Relaxed structures from a DFT study of the etch step (*N)3Si(NH2) + HF(g) + H2O(g) → (*N)2SiF(NH2) + *NH + H2O(g) (HF breaking the Si-N back bond, with H2O as the proton's relay) on amorphous Si3N4 with 4.3 NH2 and 4.3 NH per nm²

They can include metastable forms, forms that only their symmetry keeps from distorting, and reference structures, such as a clean host or a free molecule. Many lattices were held, and may come from another functional. Learned potentials proposed many of the starting structures, and made any amorphous part.

A slab (1 F, 31 H, 46 N, 1 O and 31 Si atoms), relaxed in r2SCAN+rVV10 with the first 39 atoms held:
110
Lattice="10.7284 0 0 0.5929 10.8538 0 0 0 25" pbc="T T F"
H 2.188 4.547 6
H 5.754 2.33 6.18
H 10.494 4.261 6.169
H 3.997 7.335 6.398
H 6.981 8.052 6.418
H 3.483 2.948 6.589
H 6.258 10.457 6.727
H 5.228 4.859 6.786
Si 1.007 4.577 6.898
H 1.956 8.568 7.009
H 10.335 1.802 7.179
N 3.734 6.919 7.282
Si 5.192 1.868 7.478
N 3.711 2.662 7.536
N 8.811 6.255 7.483
H 2.967 10.382 7.474
N 5.474 0.144 7.553
H 8.732 0.884 7.606
H 11.187 8.916 7.608
N 0.959 6.191 7.706
Si 7.428 7.49 7.714
N 8.138 0.096 7.828
Si 4.791 5.75 7.882
Si 2.231 7.385 7.867
N 10.335 8.554 8.019
N 1.193 3.546 8.275
Si 10.277 6.88 8.401
N 3.258 10.443 8.433
Si 10.619 2.415 8.501
N 6.178 6.616 8.522
Si 6.697 0.455 8.707
N 6.376 2.136 8.839
Si 2.889 3.427 8.774
Si 9.291 9.658 8.783
Si 8.696 4.95 8.914
N 7.897 8.588 8.904
N 9.094 3.269 8.985
N 3.942 4.813 9.137
N 2.371 7.853 9.543
Si 2.257 0.795 9.615
N 0.536 1.136 9.562
Si 3.483 9.258 9.627
Si 7.497 3.028 9.841
N 9.799 5.968 9.786
N 7.274 4.74 9.89
N 3.074 2.259 9.998
N 4.979 8.629 9.998
Si 6.639 8.917 10.037
Si 6.425 6.198 10.216
N 7.098 10.531 10.343
N 9.64 10.519 10.317
Si 3.917 5.094 10.823
N 3.414 10.555 10.811
Si 10.518 0.271 10.897
Si 1.963 7.06 11.097
N 7.031 7.592 11.1
N 5.012 6.281 11.245
N 2.289 5.34 11.257
Si 10.035 5.745 11.445
N 7.79 2.46 11.46
Si 8.418 10.342 11.514
Si 3.649 2.451 11.625
N 4.626 3.793 11.601
Si 4.708 7.939 11.611
N 0.964 9.686 11.608
N 10.527 4.117 11.81
N 11.111 7.054 11.762
N 3.037 7.984 12.138
N 4.741 1.27 12.238
Si 4.397 10.703 12.237
N 10.474 1.354 12.271
Si 9.431 2.783 12.284
Si 1.449 4.259 12.392
Si 10.636 8.577 12.421
N 8.958 8.864 12.375
H 5.098 4.006 12.478
N 8.721 6.02 12.504
Si 7.92 7.506 12.542
Si 6.45 1.787 12.559
N 2.217 2.698 12.581
N 5.261 9.273 12.587
Si 2.148 9.355 12.819
N 7.377 0.391 12.901
Si 1.253 1.417 13.232
H 8.595 5.324 13.234
N 2.954 10.822 13.32
H 5.771 9.122 13.453
H 7.853 10.681 13.732
N 6.195 2.894 13.826
N 9.026 3.248 13.907
N 0.869 8.813 13.873
N 1.445 4.926 13.983
H 1.386 5.933 14.047
N 7.034 7.629 14.032
H 6.949 3.473 14.167
H 6.418 6.854 14.256
H 9.882 3.544 14.376
H 8.636 2.495 14.466
H 5.404 2.811 14.454
H 2.165 4.574 14.602
H 0.968 8.126 14.608
H 3.101 0.054 14.843
N 0.793 1.823 14.826
H 7.62 7.81 14.839
H 0.156 1.203 15.308
H 1.523 2.157 15.443
O 3.701 0.235 15.641
H 3.76 1.705 15.73
F 3.756 2.693 15.726
H 3.859 10.697 16.405

A slab (1 F, 31 H, 46 N, 1 O and 31 Si atoms), relaxed in r2SCAN+rVV10 with the first 39 atoms held:
110
Lattice="10.7284 0 0 0.5929 10.8538 0 0 0 25" pbc="T T F"
H 2.188 4.547 6
H 5.754 2.33 6.18
H 10.494 4.261 6.169
H 3.997 7.335 6.398
H 6.981 8.052 6.418
H 3.483 2.948 6.589
H 6.258 10.457 6.727
H 5.228 4.859 6.786
Si 1.007 4.577 6.898
H 1.956 8.568 7.009
H 10.335 1.802 7.179
N 3.734 6.919 7.282
Si 5.192 1.868 7.478
N 3.711 2.662 7.536
N 8.811 6.255 7.483
H 2.967 10.382 7.474
N 5.474 0.144 7.553
H 8.732 0.884 7.606
H 11.187 8.916 7.608
N 0.959 6.191 7.706
Si 7.428 7.49 7.714
N 8.138 0.096 7.828
Si 4.791 5.75 7.882
Si 2.231 7.385 7.867
N 10.335 8.554 8.019
N 1.193 3.546 8.275
Si 10.277 6.88 8.401
N 3.258 10.443 8.433
Si 10.619 2.415 8.501
N 6.178 6.616 8.522
Si 6.697 0.455 8.707
N 6.376 2.136 8.839
Si 2.889 3.427 8.774
Si 9.291 9.658 8.783
Si 8.696 4.95 8.914
N 7.897 8.588 8.904
N 9.094 3.269 8.985
N 3.942 4.813 9.137
N 2.371 7.853 9.543
Si 2.254 0.797 9.614
N 0.535 1.14 9.569
Si 3.475 9.257 9.629
Si 7.494 3.029 9.845
N 9.798 5.967 9.787
N 7.273 4.74 9.885
N 3.093 2.245 9.976
N 4.976 8.643 10.004
Si 6.641 8.917 10.035
Si 6.427 6.195 10.216
N 7.096 10.53 10.342
N 9.635 10.517 10.321
Si 3.91 5.095 10.821
N 3.385 10.554 10.832
Si 10.506 0.28 10.9
Si 1.953 7.051 11.085
N 7.023 7.594 11.104
N 2.273 5.339 11.227
N 5.012 6.276 11.237
N 7.781 2.475 11.47
Si 10.028 5.75 11.451
Si 8.409 10.349 11.521
Si 3.646 2.445 11.608
N 4.604 3.799 11.615
Si 4.721 7.929 11.607
N 0.962 9.699 11.619
N 10.519 4.127 11.832
N 11.104 7.064 11.755
N 3.042 7.966 12.125
N 4.751 1.27 12.196
Si 4.449 10.698 12.196
N 10.441 1.357 12.278
Si 9.407 2.801 12.299
Si 1.458 4.258 12.379
Si 10.626 8.581 12.428
N 8.951 8.87 12.384
N 2.179 2.672 12.492
H 5.055 4 12.506
N 8.706 6.022 12.499
Si 6.442 1.804 12.583
Si 7.911 7.511 12.554
N 5.264 9.263 12.587
Si 2.147 9.311 12.797
N 7.365 0.399 12.902
Si 1.207 1.469 13.215
H 8.61 5.342 13.25
N 2.966 10.807 13.318
H 5.715 9.121 13.486
H 7.847 10.704 13.744
N 6.132 2.871 13.858
N 9.012 3.249 13.923
N 0.884 8.799 13.87
N 1.582 4.887 13.969
N 7.032 7.625 14.04
H 1.684 5.886 14.08
H 6.839 3.483 14.232
H 6.491 6.818 14.328
H 3.339 10.811 14.311
H 5.268 2.796 14.415
H 9.865 3.518 14.414
H 8.565 2.524 14.475
H 2.229 4.382 14.572
H 0.978 8.103 14.598
N 0.896 1.854 14.83
H 7.567 7.959 14.832
F 3.639 2.622 15.228
H 1.743 2.15 15.325
O 3.993 0.234 15.415
H 0.285 1.279 15.391
H 3.888 1.285 15.394
H 4.558 10.839 16.342

A slab (1 F, 31 H, 46 N, 1 O and 31 Si atoms), relaxed in r2SCAN+rVV10 with the first 39 atoms held:
110
Lattice="10.7284 0 0 0.5929 10.8538 0 0 0 25" pbc="T T F"
H 2.188 4.547 6
H 5.754 2.33 6.18
H 10.494 4.261 6.169
H 3.997 7.335 6.398
H 6.981 8.052 6.418
H 3.483 2.948 6.589
H 6.258 10.457 6.727
H 5.228 4.859 6.786
Si 1.007 4.577 6.898
H 1.956 8.568 7.009
H 10.335 1.802 7.179
N 3.734 6.919 7.282
Si 5.192 1.868 7.478
N 3.711 2.662 7.536
N 8.811 6.255 7.483
H 2.967 10.382 7.474
N 5.474 0.144 7.553
H 8.732 0.884 7.606
H 11.187 8.916 7.608
N 0.959 6.191 7.706
Si 7.428 7.49 7.714
N 8.138 0.096 7.828
Si 4.791 5.75 7.882
Si 2.231 7.385 7.867
N 10.335 8.554 8.019
N 1.193 3.546 8.275
Si 10.277 6.88 8.401
N 3.258 10.443 8.433
Si 10.619 2.415 8.501
N 6.178 6.616 8.522
Si 6.697 0.455 8.707
N 6.376 2.136 8.839
Si 2.889 3.427 8.774
Si 9.291 9.658 8.783
Si 8.696 4.95 8.914
N 7.897 8.588 8.904
N 9.094 3.269 8.985
N 3.942 4.813 9.137
N 2.371 7.853 9.543
Si 2.253 0.797 9.614
N 0.534 1.141 9.57
Si 3.475 9.257 9.63
Si 7.494 3.029 9.846
N 9.799 5.967 9.787
N 7.272 4.74 9.885
N 3.094 2.244 9.975
N 4.975 8.643 10.005
Si 6.641 8.916 10.035
Si 6.427 6.194 10.216
N 7.095 10.53 10.342
N 9.635 10.517 10.321
Si 3.909 5.095 10.821
N 3.385 10.554 10.833
Si 10.505 0.28 10.901
Si 1.952 7.051 11.084
N 7.023 7.594 11.104
N 2.271 5.339 11.222
N 5.011 6.276 11.236
N 7.782 2.475 11.47
Si 10.027 5.751 11.452
Si 8.409 10.351 11.521
Si 3.645 2.445 11.607
N 4.6 3.8 11.615
Si 4.72 7.928 11.607
N 0.961 9.7 11.621
N 10.52 4.129 11.837
N 11.103 7.065 11.754
N 3.041 7.965 12.126
N 4.75 1.271 12.195
Si 4.449 10.698 12.196
N 10.439 1.358 12.278
Si 9.407 2.802 12.3
Si 1.46 4.26 12.379
Si 10.625 8.581 12.428
N 8.95 8.871 12.384
N 2.176 2.67 12.488
H 5.052 4 12.507
N 8.705 6.022 12.499
Si 6.441 1.806 12.583
Si 7.911 7.511 12.554
N 5.264 9.263 12.588
Si 2.146 9.309 12.797
N 7.363 0.4 12.902
Si 1.205 1.47 13.214
H 8.614 5.347 13.255
N 2.964 10.807 13.318
H 5.712 9.12 13.488
H 7.834 10.701 13.741
N 6.133 2.877 13.855
N 9.01 3.245 13.925
N 0.883 8.796 13.871
N 1.606 4.888 13.968
N 7.036 7.626 14.044
H 1.732 5.885 14.071
H 6.842 3.494 14.219
H 6.505 6.814 14.338
H 3.334 10.817 14.309
H 5.267 2.816 14.409
H 9.862 3.505 14.421
H 8.555 2.519 14.47
H 2.258 4.376 14.559
H 0.977 8.094 14.594
N 0.898 1.855 14.829
H 7.576 7.964 14.83
F 3.634 2.669 15.208
H 1.744 2.166 15.318
O 4.017 0.277 15.399
H 0.301 1.271 15.396
H 3.897 1.324 15.373
H 4.038 0.035 16.327

A slab (1 F, 31 H, 46 N, 1 O and 31 Si atoms), relaxed in r2SCAN+rVV10 with the first 39 atoms held:
110
Lattice="10.7284 0 0 0.5929 10.8538 0 0 0 25" pbc="T T F"
H 2.188 4.547 6
H 5.754 2.33 6.18
H 10.494 4.261 6.169
H 3.997 7.335 6.398
H 6.981 8.052 6.418
H 3.483 2.948 6.589
H 6.258 10.457 6.727
H 5.228 4.859 6.786
Si 1.007 4.577 6.898
H 1.956 8.568 7.009
H 10.335 1.802 7.179
N 3.734 6.919 7.282
Si 5.192 1.868 7.478
N 3.711 2.662 7.536
N 8.811 6.255 7.483
H 2.967 10.382 7.474
N 5.474 0.144 7.553
H 8.732 0.884 7.606
H 11.187 8.916 7.608
N 0.959 6.191 7.706
Si 7.428 7.49 7.714
N 8.138 0.096 7.828
Si 4.791 5.75 7.882
Si 2.231 7.385 7.867
N 10.335 8.554 8.019
N 1.193 3.546 8.275
Si 10.277 6.88 8.401
N 3.258 10.443 8.433
Si 10.619 2.415 8.501
N 6.178 6.616 8.522
Si 6.697 0.455 8.707
N 6.376 2.136 8.839
Si 2.889 3.427 8.774
Si 9.291 9.658 8.783
Si 8.696 4.95 8.914
N 7.897 8.588 8.904
N 9.094 3.269 8.985
N 3.942 4.813 9.137
N 2.371 7.853 9.543
Si 2.245 0.798 9.618
N 0.537 1.143 9.564
Si 3.473 9.258 9.629
Si 7.494 3.026 9.839
N 9.782 5.984 9.781
N 7.276 4.739 9.893
N 3.095 2.245 9.981
N 4.976 8.637 9.992
Si 6.64 8.919 10.033
Si 6.428 6.191 10.212
N 7.097 10.532 10.344
N 9.655 10.524 10.319
Si 3.911 5.08 10.823
N 3.391 10.554 10.84
Si 10.514 0.327 10.945
Si 1.96 7.04 11.085
N 7.015 7.594 11.106
N 5.015 6.262 11.237
N 2.281 5.324 11.256
Si 10.018 5.764 11.436
N 7.758 2.459 11.458
Si 8.431 10.355 11.507
Si 3.616 2.439 11.622
N 4.605 3.779 11.613
Si 4.724 7.918 11.591
N 0.967 9.717 11.634
N 11.106 7.067 11.733
N 10.484 4.134 11.758
N 3.05 7.958 12.118
N 4.735 1.27 12.234
Si 4.459 10.677 12.193
N 10.453 1.396 12.282
Si 9.429 2.78 12.275
Si 1.394 4.215 12.333
Si 10.637 8.582 12.414
N 8.961 8.873 12.374
Si 6.449 1.786 12.546
N 2.143 2.668 12.495
H 5.074 4.002 12.486
N 8.734 6.052 12.526
Si 7.917 7.525 12.546
N 5.285 9.246 12.571
Si 2.146 9.296 12.794
N 7.363 0.387 12.9
H 8.544 5.307 13.194
H 5.807 9.093 13.432
N 3.03 10.731 13.367
Si 1.371 1.488 13.555
H 7.837 10.665 13.722
N 6.176 2.848 13.856
N 8.997 3.334 13.876
N 0.892 8.751 13.864
N 1.31 4.773 13.969
N 7.034 7.667 14.042
H 1.018 5.726 14.136
H 6.904 3.445 14.223
H 6.377 6.921 14.249
H 9.846 3.701 14.308
H 3.385 10.597 14.327
H 5.336 2.782 14.41
H 8.691 2.582 14.486
H 1.016 8.018 14.55
H 10.137 0.732 14.603
H 2.075 4.518 14.581
N 0.249 1.245 14.817
F 2.533 1.934 14.803
H 7.644 7.773 14.846
H 3.569 0.875 15.705
H 0.59 1.103 15.756
H 4.898 0.113 15.881
O 4.537 10.851 15.912

A slab (1 F, 31 H, 46 N, 1 O and 31 Si atoms), relaxed in r2SCAN+rVV10 with the first 39 atoms held:
110
Lattice="10.7284 0 0 0.5929 10.8538 0 0 0 25" pbc="T T F"
H 2.188 4.547 6
H 5.754 2.33 6.18
H 10.494 4.261 6.169
H 3.997 7.335 6.398
H 6.981 8.052 6.418
H 3.483 2.948 6.589
H 6.258 10.457 6.727
H 5.228 4.859 6.786
Si 1.007 4.577 6.898
H 1.956 8.568 7.009
H 10.335 1.802 7.179
N 3.734 6.919 7.282
Si 5.192 1.868 7.478
N 3.711 2.662 7.536
N 8.811 6.255 7.483
H 2.967 10.382 7.474
N 5.474 0.144 7.553
H 8.732 0.884 7.606
H 11.187 8.916 7.608
N 0.959 6.191 7.706
Si 7.428 7.49 7.714
N 8.138 0.096 7.828
Si 4.791 5.75 7.882
Si 2.231 7.385 7.867
N 10.335 8.554 8.019
N 1.193 3.546 8.275
Si 10.277 6.88 8.401
N 3.258 10.443 8.433
Si 10.619 2.415 8.501
N 6.178 6.616 8.522
Si 6.697 0.455 8.707
N 6.376 2.136 8.839
Si 2.889 3.427 8.774
Si 9.291 9.658 8.783
Si 8.696 4.95 8.914
N 7.897 8.588 8.904
N 9.094 3.269 8.985
N 3.942 4.813 9.137
N 2.371 7.853 9.543
Si 2.244 0.797 9.619
N 0.537 1.143 9.564
Si 3.474 9.259 9.632
Si 7.494 3.026 9.837
N 9.783 5.982 9.78
N 7.276 4.738 9.891
N 3.091 2.249 9.982
N 4.976 8.639 9.997
Si 6.641 8.918 10.035
Si 6.43 6.192 10.212
N 7.099 10.531 10.343
N 9.656 10.524 10.319
Si 3.91 5.085 10.82
N 3.389 10.556 10.844
Si 10.515 0.326 10.946
Si 1.959 7.041 11.085
N 7.017 7.593 11.107
N 5.017 6.261 11.239
N 2.281 5.324 11.258
Si 10.015 5.763 11.435
N 7.757 2.457 11.455
Si 8.432 10.353 11.507
Si 3.617 2.44 11.619
N 4.61 3.782 11.612
Si 4.728 7.919 11.595
N 0.965 9.716 11.636
N 11.104 7.066 11.734
N 10.485 4.135 11.762
N 3.052 7.955 12.119
N 4.738 1.272 12.208
Si 4.464 10.678 12.198
N 10.458 1.4 12.281
Si 9.427 2.78 12.274
Si 1.394 4.218 12.337
Si 10.634 8.581 12.417
N 8.958 8.872 12.375
Si 6.446 1.777 12.537
N 2.153 2.675 12.506
H 5.058 4.047 12.478
N 8.725 6.045 12.517
Si 7.915 7.522 12.553
N 5.289 9.248 12.57
Si 2.146 9.291 12.791
N 7.366 0.387 12.899
H 8.563 5.31 13.205
N 3.028 10.729 13.367
H 5.767 9.104 13.458
Si 1.37 1.494 13.559
H 7.799 10.655 13.708
N 6.183 2.755 13.928
N 8.978 3.336 13.868
N 0.894 8.749 13.865
N 1.31 4.777 13.97
N 7.039 7.66 14.044
H 5.241 2.932 14.243
H 6.847 3.475 14.187
H 0.977 5.713 14.152
H 9.827 3.669 14.325
H 6.443 6.888 14.317
H 3.361 10.611 14.327
H 8.616 2.603 14.469
H 1.014 8.011 14.546
H 10.106 0.795 14.61
H 2.071 4.533 14.591
N 0.244 1.265 14.816
F 2.54 1.893 14.807
H 7.598 7.936 14.841
H 5.517 0.944 15.198
O 4.756 0.388 15.415
H 4.016 1.019 15.366
H 0.566 1.157 15.764

A slab (1 F, 31 H, 46 N, 1 O and 31 Si atoms), relaxed in r2SCAN+rVV10 with the first 39 atoms held:
110
Lattice="10.7284 0 0 0.5929 10.8538 0 0 0 25" pbc="T T F"
H 2.188 4.547 6
H 5.754 2.33 6.18
H 10.494 4.261 6.169
H 3.997 7.335 6.398
H 6.981 8.052 6.418
H 3.483 2.948 6.589
H 6.258 10.457 6.727
H 5.228 4.859 6.786
Si 1.007 4.577 6.898
H 1.956 8.568 7.009
H 10.335 1.802 7.179
N 3.734 6.919 7.282
Si 5.192 1.868 7.478
N 3.711 2.662 7.536
N 8.811 6.255 7.483
H 2.967 10.382 7.474
N 5.474 0.144 7.553
H 8.732 0.884 7.606
H 11.187 8.916 7.608
N 0.959 6.191 7.706
Si 7.428 7.49 7.714
N 8.138 0.096 7.828
Si 4.791 5.75 7.882
Si 2.231 7.385 7.867
N 10.335 8.554 8.019
N 1.193 3.546 8.275
Si 10.277 6.88 8.401
N 3.258 10.443 8.433
Si 10.619 2.415 8.501
N 6.178 6.616 8.522
Si 6.697 0.455 8.707
N 6.376 2.136 8.839
Si 2.889 3.427 8.774
Si 9.291 9.658 8.783
Si 8.696 4.95 8.914
N 7.897 8.588 8.904
N 9.094 3.269 8.985
N 3.942 4.813 9.137
N 2.371 7.853 9.543
Si 2.237 0.781 9.638
N 0.523 1.157 9.607
Si 3.486 9.252 9.621
Si 7.476 3.036 9.819
N 9.801 5.96 9.781
N 7.273 4.739 9.872
N 3.045 2.253 10.007
N 4.983 8.611 9.964
Si 6.647 8.91 10.045
Si 6.443 6.191 10.205
N 7.098 10.531 10.336
N 9.648 10.519 10.341
Si 3.896 5.084 10.822
N 3.402 10.53 10.841
Si 10.477 0.36 10.968
Si 1.947 7.06 11.062
N 7.079 7.565 11.07
N 2.252 5.346 11.203
N 5.033 6.245 11.234
N 7.692 2.517 11.451
Si 10.039 5.821 11.452
Si 8.406 10.358 11.528
Si 4.716 7.898 11.562
Si 3.558 2.405 11.656
N 4.494 3.783 11.676
N 11.089 7.166 11.667
N 0.973 9.834 11.759
N 10.501 4.199 11.88
N 3.052 7.937 12.107
N 4.724 1.251 12.189
Si 4.497 10.625 12.194
N 10.29 1.503 12.297
Si 9.282 2.925 12.271
Si 1.448 4.314 12.407
N 8.957 8.907 12.427
Si 6.389 1.807 12.547
H 4.983 3.985 12.543
N 8.754 6.09 12.534
Si 7.915 7.545 12.55
Si 10.649 8.634 12.455
N 5.422 9.206 12.455
N 2.125 2.653 12.626
Si 2.207 9.295 12.837
N 7.335 0.425 12.887
H 8.543 5.354 13.201
H 5.78 9.024 13.393
N 3.231 10.561 13.394
Si 0.87 1.74 13.454
H 7.878 10.752 13.747
N 8.727 3.427 13.841
N 1.727 5.241 13.831
H 2.41 5.983 13.756
N 6.042 2.827 13.87
N 0.943 8.695 13.897
N 7.012 7.624 14.042
H 6.669 3.534 14.213
H 6.433 6.815 14.245
H 8.283 2.691 14.379
F 0.474 3.059 14.383
H 9.49 3.786 14.397
H 1.069 7.836 14.423
H 3.442 10.624 14.383
H 5.244 2.632 14.467
H 3.081 2.906 14.53
H 1.694 4.835 14.752
H 7.609 7.788 14.845
H 1.244 10.628 14.812
N 0.834 0.772 14.891
O 3.418 2.608 15.393
H 0.158 1.172 15.534
H 2.767 1.935 15.643

A slab (1 F, 31 H, 46 N, 1 O and 31 Si atoms), relaxed in r2SCAN+rVV10 with the first 39 atoms held:
110
Lattice="10.7284 0 0 0.5929 10.8538 0 0 0 25" pbc="T T F"
H 2.188 4.547 6
H 5.754 2.33 6.18
H 10.494 4.261 6.169
H 3.997 7.335 6.398
H 6.981 8.052 6.418
H 3.483 2.948 6.589
H 6.258 10.457 6.727
H 5.228 4.859 6.786
Si 1.007 4.577 6.898
H 1.956 8.568 7.009
H 10.335 1.802 7.179
N 3.734 6.919 7.282
Si 5.192 1.868 7.478
N 3.711 2.662 7.536
N 8.811 6.255 7.483
H 2.967 10.382 7.474
N 5.474 0.144 7.553
H 8.732 0.884 7.606
H 11.187 8.916 7.608
N 0.959 6.191 7.706
Si 7.428 7.49 7.714
N 8.138 0.096 7.828
Si 4.791 5.75 7.882
Si 2.231 7.385 7.867
N 10.335 8.554 8.019
N 1.193 3.546 8.275
Si 10.277 6.88 8.401
N 3.258 10.443 8.433
Si 10.619 2.415 8.501
N 6.178 6.616 8.522
Si 6.697 0.455 8.707
N 6.376 2.136 8.839
Si 2.889 3.427 8.774
Si 9.291 9.658 8.783
Si 8.696 4.95 8.914
N 7.897 8.588 8.904
N 9.094 3.269 8.985
N 3.942 4.813 9.137
N 2.371 7.853 9.543
Si 2.262 0.793 9.618
N 0.542 1.139 9.561
Si 3.49 9.259 9.63
Si 7.496 3.032 9.838
N 9.795 5.969 9.782
N 7.275 4.743 9.89
N 3.079 2.258 9.996
N 4.983 8.629 10.003
Si 6.643 8.919 10.043
Si 6.428 6.204 10.219
N 7.103 10.534 10.342
N 9.645 10.526 10.313
Si 3.931 5.085 10.826
N 3.42 10.555 10.815
Si 10.522 0.274 10.894
Si 1.974 7.051 11.098
N 7.028 7.597 11.113
N 5.014 6.279 11.244
N 2.305 5.329 11.29
Si 10.017 5.746 11.437
N 7.793 2.469 11.458
Si 8.424 10.34 11.514
Si 3.661 2.446 11.617
N 4.647 3.783 11.596
Si 4.723 7.938 11.62
N 0.958 9.687 11.616
N 0.386 7.037 11.75
N 10.505 4.115 11.795
N 3.041 7.98 12.137
N 4.739 1.267 12.246
N 10.492 1.361 12.268
Si 9.431 2.767 12.273
Si 4.381 10.705 12.268
Si 1.425 4.234 12.367
Si 10.636 8.56 12.389
N 8.97 8.859 12.352
Si 6.46 1.765 12.548
H 5.12 3.989 12.476
N 8.71 6.021 12.504
N 2.223 2.701 12.571
Si 7.917 7.52 12.571
N 5.256 9.277 12.597
Si 2.156 9.353 12.81
N 7.38 0.378 12.892
Si 1.28 1.39 13.233
H 8.564 5.329 13.23
N 2.931 10.818 13.321
H 5.734 9.115 13.478
N 6.215 2.899 13.813
H 7.949 10.735 13.781
N 9.073 3.199 13.921
N 0.88 8.742 13.866
N 1.276 4.811 14.007
H 0.829 5.717 14.098
N 7.1 7.659 14.067
H 7.038 3.361 14.183
H 9.841 3.727 14.328
H 8.843 2.426 14.536
H 5.549 2.646 14.53
H 2.139 4.824 14.54
H 6.698 6.852 14.52
H 1.062 7.945 14.466
H 7.456 8.335 14.739
N 0.852 1.645 14.902
H 10.858 9.804 15.014
H 0.663 2.614 15.139
H 10.274 0.434 15.46
H 1.606 1.321 15.501
F 8.079 10.066 15.499
H 9.089 10.265 15.591
O 10.434 10.425 15.675

A slab (1 F, 31 H, 46 N, 1 O and 31 Si atoms), relaxed in r2SCAN+rVV10 with the first 39 atoms held:
110
Lattice="10.7284 0 0 0.5929 10.8538 0 0 0 25" pbc="T T F"
H 2.188 4.547 6
H 5.754 2.33 6.18
H 10.494 4.261 6.169
H 3.997 7.335 6.398
H 6.981 8.052 6.418
H 3.483 2.948 6.589
H 6.258 10.457 6.727
H 5.228 4.859 6.786
Si 1.007 4.577 6.898
H 1.956 8.568 7.009
H 10.335 1.802 7.179
N 3.734 6.919 7.282
Si 5.192 1.868 7.478
N 3.711 2.662 7.536
N 8.811 6.255 7.483
H 2.967 10.382 7.474
N 5.474 0.144 7.553
H 8.732 0.884 7.606
H 11.187 8.916 7.608
N 0.959 6.191 7.706
Si 7.428 7.49 7.714
N 8.138 0.096 7.828
Si 4.791 5.75 7.882
Si 2.231 7.385 7.867
N 10.335 8.554 8.019
N 1.193 3.546 8.275
Si 10.277 6.88 8.401
N 3.258 10.443 8.433
Si 10.619 2.415 8.501
N 6.178 6.616 8.522
Si 6.697 0.455 8.707
N 6.376 2.136 8.839
Si 2.889 3.427 8.774
Si 9.291 9.658 8.783
Si 8.696 4.95 8.914
N 7.897 8.588 8.904
N 9.094 3.269 8.985
N 3.942 4.813 9.137
N 2.371 7.853 9.543
Si 2.257 0.793 9.618
N 0.536 1.145 9.572
Si 3.486 9.261 9.631
Si 7.498 3.03 9.838
N 9.805 5.95 9.783
N 7.27 4.738 9.885
N 3.081 2.254 9.988
N 4.978 8.633 10.021
Si 6.641 8.907 10.041
Si 6.428 6.2 10.219
N 7.09 10.527 10.339
N 9.634 10.535 10.319
Si 3.925 5.097 10.823
N 3.412 10.555 10.813
Si 10.512 0.285 10.904
Si 1.962 7.067 11.096
N 7.049 7.583 11.091
N 5.012 6.286 11.248
N 2.303 5.351 11.281
Si 10.029 5.742 11.448
N 7.792 2.464 11.464
Si 8.404 10.343 11.505
Si 3.654 2.449 11.61
N 4.638 3.789 11.588
Si 4.705 7.942 11.632
N 0.947 9.697 11.617
N 11.097 7.067 11.714
N 10.531 4.116 11.848
N 4.734 1.266 12.238
N 3.024 7.987 12.157
N 10.466 1.356 12.296
Si 9.429 2.789 12.297
Si 4.366 10.706 12.266
Si 1.465 4.272 12.399
Si 10.613 8.565 12.377
N 8.938 8.871 12.368
Si 6.442 1.789 12.535
H 5.094 4.002 12.473
N 8.701 6.005 12.488
N 2.223 2.698 12.555
Si 7.903 7.498 12.562
N 5.267 9.281 12.604
Si 2.13 9.365 12.829
N 7.368 0.394 12.909
Si 1.277 1.421 13.239
H 8.679 5.379 13.288
N 2.925 10.826 13.322
H 5.561 9.085 13.556
H 7.644 10.631 13.655
N 6.183 2.913 13.8
N 9.007 3.212 13.931
N 1.493 5.068 13.933
N 0.832 8.772 13.871
H 2.217 5.766 14.049
N 7.037 7.546 14.04
H 9.06 0.241 14.159
H 6.949 3.47 14.152
H 9.855 3.462 14.436
H 8.573 2.468 14.47
H 5.467 2.718 14.485
H 6.78 6.67 14.472
H 0.964 7.968 14.477
H 1.44 4.472 14.749
H 7.304 8.234 14.739
H 10.598 9.986 14.703
N 0.838 1.924 14.829
O 9.961 10.706 15.003
H 0.101 1.367 15.255
H 1.633 1.93 15.46
H 8.702 10.163 15.466
F 7.765 9.864 15.644
